Relaxed surfaces of TiTa2 (I4/mmm)

Miller indices refer to the conventional cell with roughly a = 3.3 Å, c = 9.9 Å. A slab's termination, or an adsorbate's site, needn't be the most stable one. Unless it was free, the lattice is the bulk crystal's, which may come from another functional.

A (105) slab (28 Ta and 14 Ti atoms), relaxed in r2SCAN with the first 14 atoms held:
42
Lattice="6.6539 0 0 -1.6018 9.6224 0 0 0 26.0278" pbc="T T F"
Ta 0 6.474 11.302
Ta 3.327 6.474 11.302
Ti 1.676 8.738 11.886
Ti 5.003 8.738 11.886
Ta 1.626 1.38 12.469
Ta 4.953 1.38 12.469
Ta -0.025 3.599 12.975
Ta 3.302 3.599 12.975
Ti 1.651 5.863 13.559
Ti 4.978 5.863 13.559
Ta 0 8.126 14.142
Ta 3.327 8.126 14.142
Ta -0.049 0.723 14.648
Ta 3.278 0.723 14.648
Ta -0.03 0.478 7.698
Ta 3.297 0.478 7.698
Ta 1.636 2.567 8.073
Ta 4.963 2.567 8.073
Ti -0.01 4.845 8.621
Ti 3.317 4.845 8.621
Ta 1.668 7.136 9.198
Ta 4.994 7.136 9.198
Ta 0.025 9.373 9.655
Ta 3.352 9.373 9.655
Ti -0.03 1.99 10.205
Ti 3.297 1.99 10.205
Ta 1.649 4.243 10.767
Ta 4.976 4.243 10.767
Ti 1.628 2.957 15.237
Ti 4.955 2.957 15.237
Ta -0.021 5.218 15.775
Ta 3.305 5.218 15.775
Ta 1.66 7.471 16.333
Ta 4.987 7.471 16.333
Ti 1.61 0.151 16.881
Ti 4.937 0.151 16.881
Ta -0.037 2.448 17.37
Ta 3.29 2.448 17.37
Ta 1.646 4.6 17.852
Ta 4.973 4.6 17.852
Ti -0.004 6.814 18.363
Ti 3.323 6.814 18.363

A (305) slab (44 Ta and 22 Ti atoms), relaxed in r2SCAN:
66
Lattice="6.6539 0 0 -1.6018 16.7307 0 0 0 25.7755" pbc="T T F"
Ta -0.059 3.884 7.81
Ta 3.268 3.884 7.81
Ti 1.599 1.672 8.19
Ti 4.926 1.672 8.19
Ta 1.612 8.988 8.724
Ta 4.939 8.988 8.724
Ta 1.654 16.173 8.836
Ta 4.981 16.173 8.836
Ti -0.043 6.765 9.042
Ti 3.284 6.765 9.042
Ta -0.029 14.102 9.427
Ta 3.298 14.102 9.427
Ta 1.611 4.505 9.746
Ta 4.938 4.505 9.746
Ti 1.619 11.828 9.972
Ti 4.946 11.828 9.972
Ta -0.059 2.265 10.309
Ta 3.268 2.265 10.309
Ta -0.045 9.545 10.672
Ta 3.281 9.545 10.672
Ti 1.592 0.052 10.957
Ti 4.919 0.052 10.957
Ta 1.617 7.343 11.233
Ta 4.944 7.343 11.233
Ta 1.642 14.546 11.566
Ta 4.969 14.546 11.566
Ti -0.054 5.124 11.959
Ti 3.273 5.124 11.959
Ta -0.031 12.369 12.181
Ta 3.296 12.369 12.181
Ta 1.601 2.81 12.562
Ta 4.928 2.81 12.562
Ti 1.626 10.115 12.888
Ti 4.953 10.115 12.888
Ta 3.254 0.69 13.213
Ta 6.581 0.69 13.213
Ta -0.043 7.861 13.594
Ta 3.284 7.861 13.594
Ti -0.02 15.106 13.817
Ti 3.307 15.106 13.817
Ta 1.611 5.685 14.209
Ta 4.938 5.685 14.209
Ta 1.636 12.888 14.543
Ta 4.963 12.888 14.543
Ti -0.064 3.448 14.818
Ti 3.263 3.448 14.818
Ta -0.029 10.685 15.104
Ta 3.298 10.685 15.104
Ta 1.587 1.235 15.466
Ta 4.914 1.235 15.466
Ti 1.634 8.403 15.804
Ti 4.961 8.403 15.804
Ta 1.642 15.725 16.03
Ta 4.969 15.725 16.03
Ta -0.045 6.129 16.349
Ta 3.282 6.129 16.349
Ti -0.031 13.465 16.734
Ti 3.295 13.465 16.734
Ta 1.599 4.058 16.939
Ta 4.926 4.058 16.939
Ta 1.641 11.242 17.052
Ta 4.968 11.242 17.052
Ti -0.071 1.828 17.585
Ti 3.256 1.828 17.585
Ta -0.015 16.347 17.965
Ta 3.312 16.347 17.965

A (321) slab (48 Ta and 24 Ti atoms), relaxed in r2SCAN:
72
Lattice="5.3767 0 0 -0.5367 21.6158 0 0 0 25.96" pbc="T T F"
Ti -0.506 21.604 7.678
Ta 2.322 20.33 8.081
Ta 2.737 9.514 8.229
Ta -0.114 18.975 8.185
Ta 0.148 8.293 8.375
Ti 2.827 17.535 8.397
Ti 3.047 6.836 8.475
Ta 0.297 16.238 8.725
Ta 0.568 5.5 8.769
Ta 3.578 4.041 9.023
Ta 3.334 14.77 9.026
Ti 0.822 13.483 9.202
Ti 1.039 2.675 9.276
Ta 3.887 1.24 9.566
Ta 3.7 11.984 9.641
Ta 1.111 10.694 9.935
Ta 0.882 21.51 10.022
Ti 3.844 20.111 10.249
Ti 4.073 9.27 10.494
Ta 1.368 18.719 10.483
Ta 1.597 7.93 10.598
Ta 4.27 17.314 10.78
Ta 4.544 6.499 10.862
Ti 2.047 5.144 11.049
Ti 1.801 15.924 11.015
Ta 4.94 3.795 11.384
Ta 4.694 14.567 11.35
Ta 2.524 2.418 11.698
Ta 2.259 13.19 11.67
Ti -0.009 1.084 12.079
Ti 5.077 11.845 12.114
Ta 2.368 21.317 12.431
Ta 2.542 10.54 12.459
Ta -0.072 19.91 12.688
Ta 0.209 9.08 12.817
Ti 2.793 18.508 12.939
Ti 3.068 7.746 13.021
Ta 0.275 17.173 13.143
Ta 0.557 6.344 13.272
Ta 3.493 4.937 13.529
Ta 3.319 15.714 13.501
Ti 0.785 14.409 13.846
Ti 1.031 3.554 13.881
Ta 3.875 2.22 14.262
Ta 3.603 13.064 14.29
Ta 1.458 0.843 14.576
Ta 1.167 11.686 14.61
Ti 4.061 10.329 14.945
Ti 3.815 21.109 14.911
Ta 1.317 19.754 15.099
Ta 1.591 8.94 15.18
Ta 4.264 18.323 15.362
Ta 4.494 7.535 15.477
Ti 1.788 16.983 15.466
Ti 2.017 6.143 15.711
Ta 4.98 4.743 15.939
Ta 4.75 15.56 16.025
Ta 2.162 14.269 16.32
Ta 2.511 3.397 16.395
Ti -0.017 1.963 16.684
Ti 5.04 12.771 16.758
Ta 2.82 0.596 16.937
Ta 2.528 11.483 16.934
Ta 0.187 10.016 17.235
Ta -0.083 20.753 17.191
Ti 2.815 19.417 17.485
Ti 3.035 8.718 17.563
Ta 0.337 17.96 17.585
Ta 3.125 16.738 17.732
Ta 0.599 7.279 17.775
Ta 3.54 5.923 17.879
Ti 0.991 4.649 18.282

A (321) slab (48 Ta and 24 Ti atoms), relaxed in r2SCAN:
72
Lattice="5.3767 0 0 -0.5367 21.6158 0 0 0 25.6471" pbc="T T F"
Ti 2.063 5.19 7.94
Ta 4.671 6.449 7.883
Ti 1.795 15.998 7.94
Ta 4.402 17.257 7.883
Ta 4.915 3.835 8.171
Ta 4.647 14.643 8.171
Ta 2.491 2.473 8.487
Ta 2.222 13.281 8.487
Ti 0.036 1.054 8.725
Ti -0.232 11.862 8.725
Ta 2.629 10.561 8.984
Ta 2.361 21.368 8.984
Ta 0.278 9.043 9.309
Ta 0.01 19.851 9.309
Ti 3.091 7.775 9.596
Ti 2.823 18.583 9.596
Ta 0.632 6.355 10.086
Ta 0.363 17.162 10.086
Ta 3.498 4.996 10.25
Ta 3.23 15.804 10.25
Ti 1.036 3.574 10.524
Ti 0.767 14.382 10.524
Ta 3.912 2.221 10.783
Ta 3.644 13.029 10.783
Ta 1.507 0.819 11.082
Ta 1.239 11.627 11.082
Ti 4.129 10.289 11.297
Ti 3.861 21.097 11.297
Ta 1.618 8.945 11.753
Ta 1.349 19.753 11.753
Ta 4.503 7.613 12.113
Ta 4.234 18.421 12.113
Ti 2.049 6.2 12.444
Ti 1.78 17.008 12.444
Ta 4.894 4.832 12.719
Ta 4.626 15.64 12.719
Ta 2.526 3.411 12.928
Ta 2.257 14.219 12.928
Ti -0.005 2.044 13.203
Ti -0.274 12.852 13.203
Ta 2.917 0.631 13.534
Ta 2.649 11.438 13.534
Ta 0.157 10.106 13.894
Ta -0.111 20.914 13.894
Ti 3.023 8.763 14.35
Ti 2.755 19.571 14.35
Ta 0.536 7.425 14.566
Ta 0.268 18.233 14.566
Ta 3.508 6.023 14.864
Ta 3.24 16.831 14.864
Ti 1.008 4.669 15.124
Ti 0.739 15.477 15.124
Ta 3.922 3.248 15.397
Ta 3.654 14.056 15.397
Ta 1.412 1.889 15.562
Ta 1.143 12.697 15.562
Ti 4.329 0.469 16.051
Ti 4.06 11.277 16.051
Ta 1.497 10.009 16.338
Ta 1.229 20.816 16.338
Ta 4.523 8.491 16.663
Ta 4.255 19.299 16.663
Ti 2.007 7.19 16.922
Ti 1.739 17.998 16.922
Ta 4.929 5.77 17.16
Ta 4.661 16.578 17.16
Ta 2.505 4.408 17.476
Ta 2.236 15.216 17.476
Ti -0.02 3.053 17.707
Ti -0.288 13.861 17.707
Ta 2.75 1.795 17.764
Ta 2.481 12.603 17.764

A (215) slab (36 Ta and 18 Ti atoms), relaxed in r2SCAN with the first 18 atoms held:
54
Lattice="7.1561 0 0 -0.566 12.6659 0 0 0 25.1242" pbc="T T F"
Ta 2.819 6.004 10.995
Ta 6.114 12.337 10.995
Ta 2.536 3.229 11.353
Ta 5.831 9.562 11.353
Ti 2.193 0.418 11.765
Ti 5.488 6.751 11.765
Ta 5.145 3.939 12.177
Ta 1.284 10.272 12.177
Ta 4.862 1.165 12.535
Ta 1.001 7.498 12.535
Ti 0.658 4.686 12.947
Ti 3.953 11.019 12.947
Ta 0.315 1.875 13.359
Ta 3.61 8.208 13.359
Ta 3.327 5.433 13.717
Ta 6.622 11.766 13.717
Ti 2.984 2.622 14.129
Ti 6.279 8.955 14.129
Ta 6.831 5.929 7.806
Ta 2.97 12.262 7.806
Ta 6.489 3.118 8.104
Ta 2.628 9.451 8.104
Ti 6.314 0.16 8.279
Ti 2.453 6.493 8.279
Ta 1.926 3.791 8.694
Ta 5.221 10.124 8.694
Ta 1.665 1.123 9.11
Ta 4.96 7.456 9.11
Ti 4.691 4.66 9.424
Ti 0.83 10.993 9.424
Ta 4.382 1.757 9.656
Ta 0.521 8.09 9.656
Ta 0.196 5.269 10.258
Ta 3.491 11.602 10.258
Ti 7.013 2.502 10.659
Ti 3.151 8.835 10.659
Ta 5.98 6.156 14.49
Ta 2.119 12.489 14.49
Ta 5.633 3.359 14.941
Ta 1.772 9.692 14.941
Ti 5.301 0.539 15.375
Ti 1.439 6.872 15.375
Ta 1.149 3.969 15.727
Ta 4.444 10.302 15.727
Ta 0.83 1.221 15.96
Ta 4.125 7.553 15.96
Ti 3.845 4.835 16.527
Ti -0.016 11.168 16.527
Ta 3.319 2.087 16.742
Ta 6.614 8.42 16.742
Ta 6.569 5.613 17.024
Ta 2.708 11.946 17.024
Ti 6.076 2.759 17.453
Ti 2.215 9.092 17.453

A (112) slab (12 Ta and 6 Ti atoms), relaxed in r2SCAN:
18
Lattice="4.7224 0 0 0 5.3767 0 0 0 26.879" pbc="T T F"
Ta 2.361 3.643 7.856
Ti 0 1.857 8.144
Ta 2.361 0.653 9.038
Ta 0 4.411 9.4
Ti 2.361 3.038 10.362
Ta 0 1.47 10.956
Ta 2.361 0.123 11.74
Ti 0 4.024 12.342
Ta 2.361 2.592 13.128
Ta 0 1.226 13.753
Ti 2.361 5.171 14.539
Ta 0 3.695 15.141
Ta 2.361 2.348 15.925
Ti 0 0.78 16.519
Ta 2.361 4.784 17.482
Ta 0 3.165 17.844
Ti 2.361 1.961 18.738
Ta 0 0.175 19.025

A (217) slab (44 Ta and 22 Ti atoms, net moment 0.1 μB), relaxed in r2SCAN:
66
Lattice="7.1561 0 0 1.4894 14.7594 0 0 0 26.6885" pbc="T T F"
Ta 5.99 14.369 7.806
Ti 1.796 0.598 7.92
Ta 6.164 1.745 8.31
Ta 3.605 2.602 8.601
Ta 4.431 10.041 8.797
Ti 1.751 11.052 8.828
Ti 0.92 3.674 8.853
Ta 5.332 4.628 9.267
Ta 6.24 12.096 9.374
Ta 3.649 13.086 9.525
Ta 2.785 5.689 9.563
Ti 8.099 14.124 9.691
Ti 7.203 6.736 9.773
Ta 3.911 0.38 10.224
Ta 4.57 7.648 10.231
Ta 1.225 1.395 10.431
Ta 2.04 8.778 10.485
Ti 6.463 9.706 10.763
Ti 5.735 2.416 10.911
Ta 3.08 3.446 11.149
Ta 3.811 10.818 11.186
Ta 7.568 4.493 11.443
Ta 8.312 11.823 11.39
Ti 4.904 5.475 11.885
Ti 5.646 12.868 11.954
Ta 2.249 6.535 12.088
Ta 2.981 13.895 12.091
Ta 6.81 7.548 12.503
Ta 6.1 0.115 12.575
Ti 3.423 1.143 12.867
Ti 4.14 8.525 12.881
Ta 0.74 2.204 13.075
Ta 1.49 9.598 13.126
Ta 5.324 3.196 13.614
Ta 6.064 10.56 13.563
Ti 2.641 4.256 13.822
Ti 3.414 11.634 13.807
Ta 7.121 5.283 14.114
Ta 7.9 12.61 14.188
Ta 4.573 6.264 14.597
Ta 5.305 13.623 14.6
Ti 1.907 7.29 14.735
Ti 2.65 14.685 14.804
Ta 5.652 0.906 15.245
Ta 6.398 8.335 15.299
Ta 2.984 1.953 15.54
Ta 3.743 9.34 15.502
Ti 0.328 2.983 15.778
Ti 1.091 10.452 15.927
Ta 5.514 11.381 16.204
Ta 4.839 4.005 16.257
Ta 2.154 5.019 16.465
Ta 2.983 12.511 16.457
Ti 7.506 13.423 16.917
Ti 6.611 6.034 16.998
Ta 4.768 14.468 17.126
Ta 3.905 7.073 17.163
Ta 1.314 8.062 17.317
Ta 0.733 0.773 17.422
Ti 5.143 1.724 17.833
Ti 5.803 9.107 17.86
Ta 3.124 10.118 17.891
Ta 2.463 2.797 18.09
Ta 7.059 3.651 18.38
Ti 4.272 4.802 18.768
Ta 1.564 5.788 18.883
